Relaxed structures: Fm-3m Cu(110) on R-3m Ge4As2Te7(0001)

8 cells of Cu(110) on 5 of Ge4As2Te7(0001), with [001] along [10-10]; the film is strained by +2.6% and +0.5% in the plane and −0.7% along its normal. The learned potential PET-MAD placed the film on the substrate, for up to three pairs of terminations. DFT then relaxed up to 6 Å on each side of the interface, with the rest of the substrate held and the rest of the film rigid, and the same atoms of each slab alone.

The strained slab of Fm-3m Cu(110) alone (Cu80), relaxed in r2SCAN+rVV10:
80
Lattice="0 7.1746 0 -10.3557 -3.5873 0 0 0 24" pbc="T T F"
Cu -7.794 -1.727 6.493
Cu -5.204 -1.727 6.493
Cu -7.795 1.858 6.493
Cu -5.207 1.858 6.493
Cu -2.616 1.859 6.493
Cu -0.028 1.859 6.493
Cu -2.617 5.446 6.493
Cu -0.027 5.446 6.493
Cu -9.089 0.066 7.6
Cu -6.499 0.065 7.601
Cu -3.91 0.066 7.6
Cu -1.321 0.065 7.599
Cu -9.088 3.653 7.599
Cu -6.5 3.653 7.598
Cu -3.911 3.652 7.599
Cu -1.322 3.653 7.6
Cu -7.794 -1.728 8.904
Cu -5.205 -1.728 8.904
Cu -7.793 1.86 8.904
Cu -5.204 1.86 8.903
Cu -2.615 1.86 8.904
Cu -0.027 1.86 8.904
Cu -2.616 5.447 8.904
Cu -0.027 5.447 8.903
Cu -9.089 0.066 10.129
Cu -6.5 0.066 10.128
Cu -3.912 0.066 10.128
Cu -1.322 0.065 10.128
Cu -9.089 3.653 10.128
Cu -6.5 3.653 10.128
Cu -3.911 3.653 10.128
Cu -1.322 3.654 10.128
Cu -7.796 -1.728 11.371
Cu -5.207 -1.728 11.371
Cu -7.796 1.86 11.371
Cu -5.207 1.86 11.371
Cu -2.618 1.859 11.371
Cu -0.029 1.86 11.371
Cu -2.618 5.447 11.371
Cu -0.029 5.447 11.371
Cu -9.092 0.066 12.62
Cu -6.503 0.066 12.62
Cu -3.914 0.066 12.62
Cu -1.325 0.066 12.62
Cu -9.092 3.653 12.62
Cu -6.503 3.653 12.62
Cu -3.914 3.653 12.62
Cu -1.325 3.653 12.62
Cu -7.795 -1.728 13.847
Cu -5.207 -1.728 13.847
Cu -7.795 1.86 13.847
Cu -5.207 1.86 13.847
Cu -2.618 1.86 13.847
Cu -0.029 1.86 13.847
Cu -2.618 5.447 13.847
Cu -0.029 5.447 13.847
Cu -9.087 0.066 15.07
Cu -6.498 0.066 15.07
Cu -3.909 0.066 15.07
Cu -1.321 0.066 15.07
Cu -9.087 3.654 15.07
Cu -6.498 3.654 15.07
Cu -3.909 3.654 15.07
Cu -1.321 3.654 15.07
Cu -7.795 -1.73 16.365
Cu -5.206 -1.73 16.365
Cu -7.795 1.858 16.365
Cu -5.206 1.858 16.365
Cu -2.617 1.858 16.365
Cu -0.028 1.858 16.365
Cu -2.617 5.445 16.365
Cu -0.028 5.445 16.365
Cu -9.09 0.063 17.478
Cu -6.501 0.063 17.478
Cu -3.912 0.064 17.478
Cu -1.323 0.063 17.478
Cu -9.09 3.651 17.478
Cu -6.501 3.651 17.478
Cu -3.912 3.651 17.478
Cu -1.323 3.651 17.478
